Relaxed crystal structures

Fe4Co3 (I4/mmm), relaxed in r2SCAN:
{"group": "I4/mmm", "cell": {"a": 2.835, "c": 19.99}, "sites": [["Co", "2a", 0, 0, 0], ["Co", "4e", 0, 0, 0.142], ["Fe", "4e", 0, 0, 0.2874], ["Fe", "4e", 0, 0, 0.4289]]}

Fe5CoNi4 (P4/m), relaxed in r2SCAN:
{"group": "P4/m", "cell": {"a": 5.741, "c": 3.415}, "sites": [["Co", "1a", 0, 0, 0], ["Ni", "4j", 0.2008, 0.4053, 0], ["Fe", "1d", 0.5, 0.5, 0.5], ["Fe", "4k", 0.3003, 0.1017, 0.5]]}

Fe3Co4 (R-3), relaxed in r2SCAN:
{"group": "R-3", "cell": {"a": 10.597, "c": 4.901}, "sites": [["Co", "3a", 0, 0, 0], ["Co", "3b", 0, 0, 0.5], ["Fe", "18f", 0.2378, 0.1907, 0.3329], ["Co", "18f", 0.2381, 0.1904, 0.8336]]}

Fe3Co4 (P4/mmm), relaxed in r2SCAN:
{"group": "P4/mmm", "cell": {"a": 2.833, "c": 19.811}, "sites": [["Co", "1a", 0, 0, 0], ["Co", "2h", 0.5, 0.5, 0.0711], ["Fe", "2g", 0, 0, 0.1412], ["Co", "2h", 0.5, 0.5, 0.2138], ["Fe", "2g", 0, 0, 0.2847], ["Co", "2h", 0.5, 0.5, 0.3567], ["Fe", "2g", 0, 0, 0.4282], ["Co", "1d", 0.5, 0.5, 0.5]]}
